Relaxed point defects in AgCuIn2Te4 (I-4)

Each is one defect in a periodic cell, named by the atoms that it adds and removes. Nearby atoms may have rearranged, and its site needn't be the most stable one. Unless it was free, the lattice is the bulk crystal's, which may come from another functional.

Ag in place of one In atom (Ag7Cu6In11Te24, charge -1, atomic moments summing to 0.7 μB), relaxed in r2SCAN:
48
Lattice="3.1776 -9.5329 -6.3665 3.1776 9.5329 -6.3665 9.5329 -3.1776 6.3665" pbc="T T T"
Cu 6.384 -3.203 -9.574
In 9.535 -0.022 -9.559
Cu 6.364 3.185 -9.521
Te 4.882 -4.658 -8.015
Te 7.862 -1.728 -8.032
Te 4.863 1.699 -8.005
In 6.4 -6.447 -6.393
Ag 3.181 -3.184 -6.366
Ag 9.563 -3.211 -6.385
Ag 9.521 3.124 -6.367
In 6.436 0.029 -6.316
In 6.265 6.325 -6.326
Te 4.639 -7.863 -4.685
Te 8.043 -4.858 -4.709
Te 14.44 -4.859 -4.69
Te 4.646 -1.492 -4.719
Te 11.003 -1.518 -4.708
Te 8.058 1.546 -4.666
Te 4.649 4.796 -4.677
Cu 9.555 -6.357 -3.221
In 6.327 -3.184 -3.186
In 12.741 -3.179 -3.165
Cu 3.202 0.027 -3.154
Cu 9.524 0.013 -3.22
Ag 6.364 3.188 -3.155
In 12.687 3.179 -3.17
Cu 9.526 6.341 -3.141
Te 11.046 -11.223 -1.676
Te 8.042 -7.823 -1.69
Te 11.029 -4.886 -1.674
Te 1.671 -1.473 -1.689
Te 8.024 -1.471 -1.679
Te 4.706 1.491 -1.709
Te 10.997 1.477 -1.665
Te 8.018 4.869 -1.695
Te 4.67 -4.875 -1.635
In 9.533 -9.526 -0.009
In 9.526 -3.171 0.009
Ag 0.006 -0.002 -0.008
Ag 6.295 -0.002 -0.02
Ag 12.709 0.046 -0.008
In 9.493 3.252 -0.022
Te 7.833 1.659 1.627
Te 11.233 -8.037 1.681
Te 7.804 -4.684 1.656
Te 4.872 -1.709 1.668
Te 11.25 -1.673 1.658
In 9.553 0.025 3.181

Cu in place of one Te atom (Ag6Cu7In12Te23, charge +1), relaxed in r2SCAN:
48
Lattice="3.1776 -9.5329 -6.3665 3.1776 9.5329 -6.3665 9.5329 -3.1776 6.3665" pbc="T T T"
Cu 6.436 -3.224 -9.442
Cu 6.112 3.431 -9.385
Te 7.956 -1.606 -8.121
Te 4.898 1.671 -8.06
Te 4.946 -4.739 -7.902
Ag 3.245 -3.163 -6.412
Ag 9.552 -3.153 -6.409
In 12.694 -0.075 -6.383
In 6.423 -0.025 -6.379
Ag 3.203 3.145 -6.408
Ag 9.603 3.074 -6.361
In 6.317 6.31 -6.343
In 6.249 -6.546 -6.078
Te 8.114 -4.842 -4.71
Te 4.67 -1.48 -4.72
Te 10.975 -1.498 -4.686
Te 8.036 1.529 -4.677
Te 4.626 4.796 -4.688
Te 14.441 -4.921 -4.609
Cu 5.248 -6.847 -3.666
In 6.25 -9.268 -3.409
Cu 9.587 -6.334 -3.186
In 12.701 -3.171 -3.199
In 6.45 -3.099 -3.24
Cu 3.249 0.073 -3.203
Cu 9.538 0.055 -3.182
In 6.315 3.158 -3.102
Te 11.065 -11.236 -1.707
Te 8.103 -7.852 -1.697
Te 4.808 -4.927 -1.749
Te 11.069 -4.871 -1.653
Te 1.76 -1.512 -1.745
Te 8.066 -1.426 -1.651
Te 11.063 1.479 -1.669
Te 8.052 4.883 -1.673
Te 4.639 1.464 -1.546
Ag 12.421 5.921 -0.314
In 9.557 -3.16 -0.001
Ag 6.363 -0.031 0.037
In 9.545 3.169 0.009
Te 11.224 -8.005 1.566
Te 7.802 -4.658 1.631
Te 4.817 -1.652 1.662
Te 11.265 -1.662 1.664
Te 7.85 1.66 1.678
In 9.509 -6.349 3.138
Cu 6.339 -3.15 3.154
In 9.606 0.042 3.203

Cu in place of one Te atom (Ag6Cu7In12Te23, charge -1), relaxed in r2SCAN:
48
Lattice="3.1776 -9.5329 -6.3665 3.1776 9.5329 -6.3665 9.5329 -3.1776 6.3665" pbc="T T T"
Cu 6.391 -3.051 -9.629
In 9.165 0.245 -9.489
Cu 6.175 3.351 -9.288
Te 4.885 -4.628 -8.2
Te 4.874 1.605 -8.005
Te 7.906 -1.841 -7.919
Ag 3.655 -9.03 -6.37
In 5.675 -6.797 -6.448
In 12.708 -0.054 -6.375
Ag 3.225 3.197 -6.37
In 6.408 -0.115 -6.332
Ag 9.458 -3.439 -6.222
Te 7.767 -5.176 -4.833
Te 14.602 -4.636 -4.837
Te 4.623 -1.583 -4.729
Te 10.984 -1.581 -4.723
Te 8.053 1.495 -4.683
Te 4.696 4.893 -4.724
Cu 4.493 -7.664 -4.326
Cu 9.473 -6.36 -3.279
In 6.406 -3.287 -3.293
In 12.734 -3.228 -3.229
Cu 3.235 -0.009 -3.216
Cu 9.552 -0.032 -3.204
In 6.331 3.18 -3.14
Te 11.01 -4.93 -1.751
Te 11.122 -11.227 -1.675
Te 8.107 -7.874 -1.663
Te 8.004 -1.515 -1.716
Te 4.629 1.495 -1.659
Te 11.079 1.469 -1.703
Te 8.063 4.899 -1.668
Te 4.752 -4.908 -1.61
Te 1.751 -1.44 -1.623
Ag 12.743 -6.418 -0.124
In 9.563 -3.183 -0.053
Ag 6.459 -6.423 0.034
Ag 6.303 -0.047 -0.038
In 9.664 3.262 -0.018
In 3.307 -3.116 0.075
Te 7.843 1.737 1.528
Te 11.298 -8.063 1.645
Te 11.256 -1.679 1.631
Te 7.865 -4.659 1.679
Te 4.823 -1.526 1.805
In 9.51 0.079 3.091
In 9.605 -6.324 3.203
Cu 6.363 -3.124 3.177

Cu in place of one Te atom (Ag6Cu7In12Te23, charge -3), loosely relaxed in r2SCAN:
48
Lattice="3.1776 -9.5329 -6.3665 3.1776 9.5329 -6.3665 9.5329 -3.1776 6.3665" pbc="T T T"
Cu 6.442 -3.045 -9.618
Cu 6.376 2.992 -9.073
Te 4.987 -4.636 -8.215
Te 7.918 -1.705 -7.984
Te 4.757 1.569 -7.786
Ag 3.238 -9.374 -6.39
In 6.009 -6.715 -6.383
Ag 3.269 -3.374 -6.416
In 12.825 -0.148 -6.39
Ag 9.502 -3.279 -6.271
In 6.364 -0.186 -6.255
Cu 4.258 -7.464 -4.757
Te 4.711 4.935 -4.761
Te 7.965 -5.019 -4.74
Te 14.466 -4.707 -4.736
Te 11.022 -1.535 -4.66
Te 8.066 1.471 -4.712
Te 4.592 -1.647 -4.636
In 5.714 -8.957 -3.263
In 6.401 -3.302 -3.179
Cu 3.22 0.031 -3.167
In 6.39 3.236 -3.218
Cu 9.495 -6.383 -3.147
In 12.677 -3.234 -3.102
Cu 9.571 0.037 -3.139
Te 4.761 1.529 -1.75
Te 11.117 1.606 -1.775
Te 8.016 -1.478 -1.691
Te 8.049 4.95 -1.689
Te 8.095 -7.943 -1.622
Te 11.012 -4.971 -1.579
Te 1.714 -1.351 -1.592
Te 4.728 -4.903 -1.519
In 9.616 3.201 -0.066
Ag 6.505 -6.43 0.039
In 9.433 -3.207 0.037
In 3.262 -2.987 0.041
Ag 6.303 -0.016 0.003
Ag 12.603 0.134 0.028
Te 11.936 -8.837 1.419
Te 11.227 -1.689 1.642
Te 7.832 1.737 1.607
Te 7.671 -4.555 1.688
Te 4.622 -1.326 1.795
In 9.931 -6.413 2.716
Cu 6.14 -2.98 3.049
In 9.553 0.076 3.14
Te 7.876 -1.763 4.518

Cu in place of one Te atom (Ag6Cu7In12Te23, charge -4, atomic moments summing to 0.5 μB), loosely relaxed in r2SCAN:
48
Lattice="3.1776 -9.5329 -6.3665 3.1776 9.5329 -6.3665 9.5329 -3.1776 6.3665" pbc="T T T"
In 8.803 0.581 -9.672
Cu 6.437 -3.049 -9.631
Cu 6.453 2.936 -9.049
Te 4.981 -4.653 -8.245
Te 7.912 -1.708 -7.988
Te 4.769 1.558 -7.793
Ag 3.295 -9.35 -6.385
Ag 3.3 -3.382 -6.406
In 6.006 -6.68 -6.329
Ag 9.561 -3.221 -6.283
In 6.37 -0.185 -6.251
Te 2.519 -5.654 -4.912
Cu 4.243 -7.483 -4.776
Te 8.006 -4.952 -4.773
Te 14.468 -4.713 -4.757
Te 4.727 4.941 -4.773
Te 8.081 1.465 -4.707
Te 4.604 -1.637 -4.622
Te 11.056 -1.522 -4.637
Cu 9.466 -6.378 -3.159
In 6.401 -3.319 -3.17
In 6.378 3.223 -3.224
In 12.672 -3.255 -3.102
Cu 3.207 0.026 -3.147
Cu 9.559 0.006 -3.122
Te 7.977 -7.925 -1.722
Te 8.004 -1.493 -1.666
Te 1.67 -1.411 -1.652
Te 4.74 1.543 -1.737
Te 11.092 1.582 -1.749
Te 8.053 4.935 -1.699
Te 11.01 -5.005 -1.568
Te 4.718 -4.873 -1.496
In 9.672 -9.52 -0.009
Ag 6.508 -6.405 0.038
In 9.434 -3.235 0.046
In 3.276 -2.946 0.027
Ag 6.279 -0.019 0.001
Ag 12.623 0.133 0.03
In 9.602 3.189 -0.045
Te 11.237 -1.699 1.628
Te 7.813 1.724 1.614
Te 7.671 -4.548 1.714
Te 4.613 -1.312 1.819
In 9.894 -6.52 2.654
Cu 6.139 -2.955 3.068
In 9.537 0.04 3.138
Te 7.872 -1.756 4.551

Cu in place of one In atom (Ag6Cu7In11Te24, charge -2), relaxed in r2SCAN:
48
Lattice="3.1776 -9.5329 -6.3665 3.1776 9.5329 -6.3665 9.5329 -3.1776 6.3665" pbc="T T T"
Ag 6.359 -0.015 -12.717
Cu 6.442 -3.144 -9.478
In 9.448 -0.078 -9.456
Cu 6.301 3.136 -9.489
Te 4.856 -4.644 -8.017
Te 7.729 -1.588 -7.881
Te 4.988 1.595 -7.885
In 6.368 -6.373 -6.36
Ag 9.473 -3.154 -6.433
Cu 6.351 -0.002 -6.375
In 12.676 0.009 -6.352
Ag 3.234 3.147 -6.425
In 6.352 6.322 -6.361
Ag 3.211 -3.129 -6.292
Ag 9.486 3.106 -6.311
Te 4.769 -1.374 -4.85
Te 7.939 1.357 -4.847
Te 4.651 -7.86 -4.679
Te 14.429 -4.86 -4.652
Te 8.036 -4.828 -4.694
Te 10.997 -1.532 -4.699
Te 4.655 4.833 -4.68
In 6.249 -3.103 -3.257
Cu 3.228 -0.061 -3.258
Cu 9.495 0.045 -3.26
In 6.444 3.091 -3.278
Cu 9.537 -6.322 -3.193
In 12.709 3.171 -3.175
Cu 9.524 6.351 -3.192
In 12.793 -3.078 -3.092
Te 11.024 -11.237 -1.659
Te 8.027 -7.826 -1.689
Te 4.688 -4.894 -1.669
Te 11.059 -4.872 -1.667
Te 1.697 -1.472 -1.679
Te 8.027 -1.477 -1.696
Te 4.674 1.471 -1.698
Te 11.018 1.458 -1.678
Te 8.018 4.867 -1.673
In 9.527 -3.174 -0.02
Ag 6.346 -0.006 -0.017
In 9.56 3.207 0.004
Te 11.239 -8.04 1.675
Te 7.821 -4.695 1.651
Te 4.858 -1.667 1.673
Te 11.245 -1.677 1.658
Te 7.831 1.678 1.655
In 9.547 0.002 3.191

Cu in place of one In atom (Ag6Cu7In11Te24, charge -1, atomic moments summing to 0.8 μB), relaxed in r2SCAN:
48
Lattice="3.1776 -9.5329 -6.3665 3.1776 9.5329 -6.3665 9.5329 -3.1776 6.3665" pbc="T T T"
Cu 6.428 -3.142 -9.486
In 9.453 -0.045 -9.471
Cu 6.313 3.143 -9.493
Te 4.854 -4.646 -8.022
Te 7.7 -1.576 -7.898
Te 5.021 1.58 -7.902
In 6.369 -6.368 -6.36
Ag 9.469 -3.15 -6.423
In 12.691 0.01 -6.367
Ag 3.238 3.143 -6.426
In 6.349 6.338 -6.362
Ag 3.184 9.52 -6.361
Ag 3.212 -3.138 -6.294
Cu 6.36 0.01 -6.334
Ag 9.492 3.121 -6.315
Te 4.767 -1.395 -4.844
Te 7.952 1.387 -4.823
Te 4.642 -7.856 -4.688
Te 14.43 -4.864 -4.672
Te 8.038 -4.825 -4.695
Te 11.005 -1.527 -4.702
Te 4.649 4.83 -4.685
Cu 3.235 -0.054 -3.252
Cu 9.5 0.034 -3.252
Cu 9.542 -6.326 -3.193
In 6.259 -3.112 -3.237
In 6.423 3.099 -3.243
In 12.781 -3.112 -3.104
Te 11.027 -11.244 -1.667
Te 8.023 -7.818 -1.682
Te 4.685 -4.888 -1.657
Te 11.057 -4.884 -1.665
Te 1.696 -1.471 -1.681
Te 8.022 -1.476 -1.693
Te 4.672 1.463 -1.69
Te 11.027 1.45 -1.687
Te 8.015 4.883 -1.672
In 9.523 -3.179 -0.022
Ag 6.343 -0.015 -0.012
In 9.546 3.189 0.008
Te 11.255 -1.686 1.645
Te 11.244 -8.046 1.676
Te 7.818 -4.691 1.655
Te 4.844 -1.661 1.685
Te 7.824 1.668 1.655
In 9.539 -6.356 3.181
Cu 6.341 -3.177 3.167
In 9.549 -0.006 3.185

In in place of one Te atom (Ag6Cu6In13Te23, charge +1, atomic moments summing to 1.2 μB), relaxed in r2SCAN:
48
Lattice="3.1776 -9.5329 -6.3665 3.1776 9.5329 -6.3665 9.5329 -3.1776 6.3665" pbc="T T T"
Cu 6.472 -3.155 -9.5
Cu 6.094 3.391 -9.335
Te 4.922 -4.613 -8.033
Te 7.964 -1.735 -7.973
Te 4.887 1.654 -7.955
Ag 3.246 -3.145 -6.41
In 6.238 -6.445 -6.291
Ag 9.588 -3.26 -6.281
In 6.46 -0.057 -6.301
In 12.705 0.003 -6.345
Ag 3.212 3.217 -6.331
Te 8.04 -4.912 -4.678
Te 4.67 -1.501 -4.686
Te 11.024 -1.503 -4.671
Te 8.116 1.525 -4.671
Te 4.708 4.869 -4.693
In 4.147 -7.891 -4.638
Te 14.478 -4.853 -4.627
In 6.32 -9.451 -3.227
Cu 9.584 -6.334 -3.173
In 6.407 -3.163 -3.189
In 12.72 -3.172 -3.156
Cu 9.581 0.029 -3.158
Cu 3.256 0.065 -3.188
In 6.392 3.191 -3.148
Te 11.064 -11.154 -1.706
Te 8.09 -7.818 -1.675
Te 4.728 -4.895 -1.661
Te 8.057 -1.44 -1.663
Te 11.099 1.496 -1.658
Te 8.088 4.913 -1.661
Te 11.056 -4.867 -1.648
Te 1.77 -1.41 -1.64
Te 4.704 1.51 -1.635
Ag 12.531 6.214 -0.154
Ag 6.418 -6.384 0.003
In 3.246 -3.154 0.045
In 9.569 -3.128 -0.001
Ag 6.381 0.031 -0.009
In 9.584 3.202 -0.001
Te 11.261 -7.957 1.632
Te 7.859 -4.659 1.646
Te 7.862 1.711 1.647
Te 11.283 -1.651 1.673
Te 4.941 -1.633 1.681
In 9.565 -6.28 3.225
Cu 6.406 -3.171 3.172
In 9.609 0.088 3.158

In in place of one Te atom (Ag6Cu6In13Te23, charge +3), relaxed in r2SCAN:
48
Lattice="3.1776 -9.5329 -6.3665 3.1776 9.5329 -6.3665 9.5329 -3.1776 6.3665" pbc="T T T"
In 7.012 1.216 -10.461
Cu 6.408 -3.181 -9.541
In 9.757 -0.243 -9.34
Cu 6.042 3.438 -9.247
Te 4.778 -4.538 -8.064
Te 7.864 -1.759 -7.957
Te 4.828 1.618 -7.975
In 6.793 -5.888 -6.799
Ag 9.55 -3.292 -6.282
Ag 3.183 -3.088 -6.323
In 6.428 -0.004 -6.253
In 12.723 -0.007 -6.326
Ag 3.183 3.276 -6.339
Te 4.641 -1.462 -4.669
Te 10.99 -1.506 -4.709
Te 8.179 1.517 -4.714
Te 4.701 4.87 -4.688
Te 8.053 -4.894 -4.57
Te 14.453 -4.82 -4.633
Cu 9.633 -6.409 -3.181
In 12.616 -3.208 -3.181
In 6.338 -3.113 -3.153
Cu 9.588 0.013 -3.169
Cu 3.201 0.068 -3.178
In 6.482 3.201 -3.247
Te 11.078 -11.163 -1.68
Te 8.085 -7.82 -1.678
Te 8.053 -1.428 -1.676
Te 4.766 1.505 -1.721
Te 11.103 1.5 -1.702
Te 8.071 4.939 -1.677
Te 4.72 -4.895 -1.639
Te 11.004 -4.899 -1.63
Te 1.748 -1.412 -1.634
In 9.6 3.212 -0.077
Ag 12.551 6.218 -0.131
Ag 6.441 -6.347 -0.009
In 3.203 -3.165 0.022
In 9.535 -3.125 -0.001
Ag 6.446 0.093 -0.021
Te 11.272 -7.993 1.644
Te 11.307 -1.661 1.626
Te 4.995 -1.645 1.598
Te 7.924 1.727 1.629
Te 7.85 -4.648 1.657
In 9.602 0.005 3.105
In 9.571 -6.278 3.2
Cu 6.408 -3.142 3.174

In in place of one Te atom (Ag6Cu6In13Te23, charge -3), relaxed in r2SCAN:
48
Lattice="3.1776 -9.5329 -6.3665 3.1776 9.5329 -6.3665 9.5329 -3.1776 6.3665" pbc="T T T"
Cu 6.42 -3.158 -9.546
Cu 6.126 3.281 -9.4
Te 4.95 -4.674 -8.075
Te 7.942 -1.698 -8.06
Te 4.788 1.69 -7.886
Ag 3.268 -3.247 -6.402
Ag 9.595 -3.157 -6.389
In 6.426 -0.091 -6.392
In 6.1 -6.596 -6.101
Te 8.122 -4.862 -4.776
In 4.033 -7.808 -4.673
Te 14.424 -4.888 -4.718
Te 4.688 -1.535 -4.691
Te 11.086 -1.491 -4.716
Te 8.096 1.477 -4.719
Te 4.746 4.911 -4.73
In 6.152 -9.248 -3.534
Cu 9.528 -6.316 -3.172
In 6.423 -3.271 -3.234
In 12.761 -3.175 -3.176
Cu 3.234 0.006 -3.163
Cu 9.583 -0.01 -3.193
In 6.348 3.146 -3.182
Te 11.095 -11.274 -1.673
Te 8.066 -7.868 -1.707
Te 4.685 -4.954 -1.728
Te 11.083 -4.893 -1.657
Te 1.71 -1.48 -1.677
Te 8.045 -1.482 -1.696
Te 11.041 1.515 -1.676
Te 8.077 4.857 -1.678
Te 4.667 1.526 -1.649
In 9.598 -9.489 -0.056
Ag 6.39 -6.424 -0.065
In 9.562 -3.166 -0.019
In 3.375 -3.108 -0.009
Ag 6.28 -0.067 -0.046
Ag 12.73 6.248 -0.047
Ag 12.666 0.099 0.086
In 9.491 3.129 0.054
Te 7.763 -4.634 1.566
Te 11.213 -7.97 1.692
Te 11.243 -1.679 1.691
Te 7.762 1.613 1.673
Te 4.916 -1.633 1.798
In 9.51 -6.258 3.127
Cu 6.4 -3.175 3.204
In 9.564 0.044 3.228

In in place of one Te atom (Ag6Cu6In13Te23, charge -2, atomic moments summing to 0.5 μB), relaxed in r2SCAN:
48
Lattice="3.1776 -9.5329 -6.3665 3.1776 9.5329 -6.3665 9.5329 -3.1776 6.3665" pbc="T T T"
Cu 6.421 -3.139 -9.524
Cu 6.126 3.29 -9.386
Te 4.967 -4.674 -8.067
Te 7.954 -1.7 -8.041
Te 4.807 1.687 -7.893
Ag 3.283 -3.228 -6.426
Ag 9.556 -3.203 -6.36
In 6.436 -0.089 -6.375
In 6.124 -6.63 -6.156
Te 8.084 -4.906 -4.751
In 4.022 -7.862 -4.72
Te 14.414 -4.887 -4.701
Te 4.692 -1.54 -4.694
Te 11.059 -1.505 -4.714
Te 8.106 1.49 -4.715
Te 4.708 4.891 -4.713
In 6.168 -9.217 -3.431
Cu 9.56 -6.32 -3.178
In 6.431 -3.25 -3.229
In 12.753 -3.164 -3.172
Cu 3.254 0.005 -3.177
Cu 9.587 -0.003 -3.189
In 6.369 3.159 -3.19
Te 11.016 -11.225 -1.737
Te 8.105 -7.841 -1.677
Te 4.7 -4.929 -1.696
Te 11.094 -4.888 -1.659
Te 1.73 -1.463 -1.661
Te 8.059 -1.481 -1.686
Te 4.708 1.514 -1.674
Te 11.058 1.508 -1.668
Te 8.064 4.88 -1.684
Ag 12.584 6.226 -0.144
In 9.579 -9.498 -0.012
Ag 6.41 -6.403 -0.042
In 3.294 -3.151 0.012
In 9.577 -3.169 -0.019
Ag 6.317 -0.047 -0.039
In 9.497 3.153 0.026
Ag 12.667 0.061 0.083
Te 7.82 -4.655 1.611
Te 11.245 -7.958 1.68
Te 11.245 -1.687 1.702
Te 4.867 -1.626 1.716
Te 7.791 1.634 1.658
Cu 6.346 -3.177 3.131
In 9.538 -6.282 3.17
In 9.576 0.063 3.218

In in place of one Ag atom (Ag5Cu6In13Te24, charge +2), loosely relaxed in r2SCAN:
48
Lattice="3.1776 -9.5329 -6.3665 3.1776 9.5329 -6.3665 9.5329 -3.1776 6.3665" pbc="T T T"
In 6.354 0.002 -12.729
Cu 6.398 -3.164 -9.546
In 9.564 -0.073 -9.48
Te 4.848 -4.599 -8.041
Te 7.838 -1.712 -7.996
Te 4.869 1.721 -8.034
In 6.424 -6.295 -6.453
Ag 9.498 -3.216 -6.354
Ag 3.19 3.164 -6.365
Ag 9.521 3.161 -6.389
In 6.333 0.009 -6.338
In 12.656 0.041 -6.3
In 6.402 6.288 -6.297
Te 4.689 -7.83 -4.701
Te 8.048 -4.869 -4.673
Te 14.382 -4.87 -4.687
Te 4.618 -1.501 -4.687
Te 10.956 -1.52 -4.718
Te 8.066 1.506 -4.713
Te 4.63 4.836 -4.695
Cu 9.556 -6.352 -3.195
Cu 3.145 -6.339 -3.203
In 6.348 -3.158 -3.177
Cu 3.174 0.034 -3.178
Cu 9.514 -0.002 -3.204
In 12.619 3.143 -3.226
In 6.366 3.167 -3.199
Cu 9.537 6.315 -3.187
In 12.659 -3.101 -3.125
Te 11.023 -11.207 -1.687
Te 8.047 -7.82 -1.686
Te 4.67 -4.897 -1.688
Te 11.031 -4.888 -1.675
Te 1.693 -1.501 -1.675
Te 8.025 -1.459 -1.672
Te 11.033 1.419 -1.672
Te 4.699 1.458 -1.668
Te 8.009 4.895 -1.667
In 9.492 3.134 -0.083
Ag 12.699 -6.329 -0.001
In 9.521 -3.172 -0.023
Ag 6.373 0.005 0
Te 7.805 -4.683 1.631
Te 11.25 -1.692 1.643
Te 11.238 -7.998 1.661
Te 4.921 -1.673 1.677
Te 7.835 1.675 1.663
In 9.618 0.04 3.117

In in place of one Ag atom (Ag5Cu6In13Te24, charge +1, atomic moments summing to 0.6 μB), relaxed in r2SCAN:
48
Lattice="3.1776 -9.5329 -6.3665 3.1776 9.5329 -6.3665 9.5329 -3.1776 6.3665" pbc="T T T"
Cu 6.316 3.184 -9.556
Cu 6.396 -3.19 -9.54
In 9.57 -0.058 -9.506
Te 4.85 -4.605 -8.025
Te 7.853 -1.713 -8.016
Te 4.858 1.716 -8.03
In 6.396 -6.31 -6.418
Ag 9.507 -3.21 -6.364
In 6.337 -0.003 -6.357
Ag 9.522 3.152 -6.367
In 12.638 0.06 -6.332
In 6.417 6.272 -6.325
Te 8.063 -4.855 -4.683
Te 4.634 -1.51 -4.699
Te 10.965 -1.514 -4.718
Te 8.058 1.499 -4.706
Te 4.635 4.834 -4.704
Te 4.723 -7.807 -4.647
Te 14.318 -4.916 -4.599
Cu 9.552 -6.346 -3.195
In 6.348 -3.172 -3.176
Cu 3.209 0.036 -3.198
Cu 9.527 0.003 -3.202
In 12.667 3.148 -3.217
In 6.37 3.178 -3.195
In 12.64 -3.128 -3.112
Te 10.982 -11.114 -1.726
Te 8.026 -7.791 -1.693
Te 4.695 -4.923 -1.683
Te 1.801 -1.572 -1.738
Te 8.026 -1.454 -1.676
Te 11.033 1.447 -1.668
Te 4.698 1.474 -1.664
Te 8.027 4.917 -1.684
Te 11.002 -4.889 -1.64
In 9.49 3.161 -0.062
Ag 12.686 -6.34 0.008
In 9.499 -3.171 0.001
Ag 6.363 -0.001 -0.004
Ag 12.707 -0.018 -0.003
In 12.704 6.315 -0.025
Te 7.813 1.691 1.642
Te 11.232 -8.026 1.658
Te 7.804 -4.693 1.658
Te 4.912 -1.68 1.655
Te 11.245 -1.688 1.659
In 9.588 0.063 3.115
Cu 6.37 -3.185 3.165

In in place of one Cu atom (Ag6Cu5In13Te24, charge +2), loosely relaxed in r2SCAN:
48
Lattice="3.1776 -9.5329 -6.3665 3.1776 9.5329 -6.3665 9.5329 -3.1776 6.3665" pbc="T T T"
Cu 6.341 -3.184 -9.563
In 9.586 -0.067 -9.471
Te 4.838 -4.634 -8.05
Te 7.844 -1.745 -8.039
Te 4.723 1.58 -7.923
In 6.424 -6.276 -6.443
Ag 9.531 -3.2 -6.369
Ag 3.23 -3.12 -6.411
In 12.649 -0.097 -6.432
In 6.437 -0.059 -6.305
Ag 9.591 3.098 -6.313
In 6.268 6.42 -6.286
Te 4.744 -7.984 -4.836
Te 8.089 -4.873 -4.682
Te 14.421 -4.875 -4.719
Te 4.636 -1.496 -4.69
Te 10.964 -1.504 -4.699
Te 8.073 1.506 -4.673
Te 4.631 4.836 -4.681
In 12.636 -3.263 -3.279
In 3.183 -6.352 -3.173
Cu 9.57 -6.38 -3.194
In 6.438 -3.107 -3.249
Cu 3.197 0.042 -3.187
Cu 9.537 0.011 -3.165
In 6.369 3.189 -3.161
In 12.628 3.25 -3.105
Te 11.03 -11.26 -1.706
Te 8.043 -7.82 -1.678
Te 11.013 -4.895 -1.662
Te 1.701 -1.449 -1.693
Te 4.698 1.47 -1.667
Te 11.026 1.466 -1.658
Te 8.039 4.898 -1.67
Te 8.041 -1.443 -1.65
Te 4.809 -4.767 -1.533
Ag 12.639 6.29 -0.068
In 9.541 -3.162 0.001
Ag 6.35 0.006 0.004
In 9.507 3.174 -0.009
Ag 12.653 0.051 0.052
Te 11.122 -7.915 1.549
Te 7.816 -4.67 1.643
Te 7.824 1.66 1.65
Te 4.9 -1.672 1.665
Te 11.236 -1.675 1.678
Cu 6.351 -3.191 3.158
In 9.526 0.006 3.17

In in place of one Cu atom (Ag6Cu5In13Te24, charge +1, atomic moments summing to 0.6 μB), relaxed in r2SCAN:
48
Lattice="3.1776 -9.5329 -6.3665 3.1776 9.5329 -6.3665 9.5329 -3.1776 6.3665" pbc="T T T"
Cu 6.331 -3.191 -9.561
In 6.308 3.172 -9.565
In 9.599 -0.103 -9.518
Te 4.842 -4.644 -8.045
Te 7.838 -1.748 -8.037
Te 4.657 1.516 -7.845
In 6.437 -6.303 -6.446
Ag 9.528 -3.193 -6.367
Ag 3.239 -3.114 -6.42
In 12.634 -0.04 -6.439
In 6.413 -0.077 -6.301
Ag 9.605 3.095 -6.315
In 6.294 6.429 -6.304
Te 4.829 -8.017 -4.854
Te 8.089 -4.867 -4.685
Te 14.422 -4.865 -4.715
Te 4.647 -1.521 -4.665
Te 10.979 -1.497 -4.71
Te 8.09 1.487 -4.692
Te 4.642 4.855 -4.686
In 12.626 -3.263 -3.255
Cu 9.558 -6.383 -3.203
In 6.436 -3.127 -3.208
Cu 3.209 0.03 -3.182
Cu 9.559 0.009 -3.174
In 6.382 3.18 -3.196
Cu 9.519 6.334 -3.166
In 12.607 3.284 -3.138
Te 11.016 -11.253 -1.672
Te 8.016 -7.821 -1.715
Te 10.998 -4.906 -1.665
Te 1.696 -1.448 -1.694
Te 8.068 -1.432 -1.657
Te 4.726 1.472 -1.686
Te 11.029 1.482 -1.664
Te 8.027 4.884 -1.658
Te 4.833 -4.741 -1.493
Ag 12.661 6.307 -0.055
In 9.543 -3.161 0.001
Ag 6.357 -0.002 -0.004
In 9.514 3.174 -0.002
Ag 12.638 0.07 0.066
Te 11.042 -7.82 1.501
Te 7.787 -4.625 1.642
Te 4.941 -1.703 1.66
Te 11.24 -1.68 1.691
Te 7.827 1.659 1.654
In 9.518 -0.009 3.183
